Relaxed structures: I4/mcm Co2B(101) on P63/mmc Zr(10-10)

2 cells of Co2B(101) on 2 of Zr(10-10), with [010] along [0001]; the film is strained by +4.6% and −0.3% in the plane and −2.4% along its normal. The learned potential PET-MAD placed the film on the substrate, for up to three pairs of terminations. DFT then relaxed up to 6 Å on each side of the interface, with the rest of the substrate held and the rest of the film rigid, and the same atoms of each slab alone.

The strained slab of I4/mcm Co2B(101) alone (14 B and 28 Co atoms), relaxed in r2SCAN+rVV10:
42
Lattice="0 5.1401 0 -6.4726 0 0 0 0 23.04" pbc="T T F"
Co -0.38 2.368 6.595
Co -3.617 4.939 6.595
B -1.77 0.724 6.894
B -5.007 3.294 6.894
Co -3.014 2.411 7.033
Co -6.251 4.981 7.033
Co -4.987 1.579 8.062
Co -1.751 4.149 8.062
B -3.059 0.729 8.347
B -6.295 3.299 8.347
Co -1.124 1.563 8.664
Co -4.36 4.133 8.664
Co -3.128 2.42 9.681
Co -6.364 4.99 9.681
B -4.436 0.718 9.923
B -1.2 3.288 9.922
Co -5.742 2.411 10.204
Co -2.506 4.981 10.204
Co -1.27 1.575 11.264
Co -4.506 4.145 11.264
B -5.822 0.709 11.52
B -2.585 3.279 11.52
Co -3.901 1.575 11.776
Co -0.665 4.145 11.776
Co -5.888 2.413 12.832
Co -2.652 4.983 12.832
B -0.732 0.709 13.088
B -3.968 3.279 13.088
Co -2.047 2.413 13.344
Co -5.284 4.983 13.344
Co -4.035 1.575 14.4
Co -0.798 4.145 14.4
B -2.114 0.709 14.656
B -5.351 3.279 14.656
Co -0.194 1.575 14.912
Co -3.43 4.145 14.912
Co -2.181 2.413 15.968
Co -5.417 4.983 15.968
B -3.497 0.709 16.224
B -0.261 3.279 16.224
Co -4.813 2.413 16.479
Co -1.576 4.983 16.479
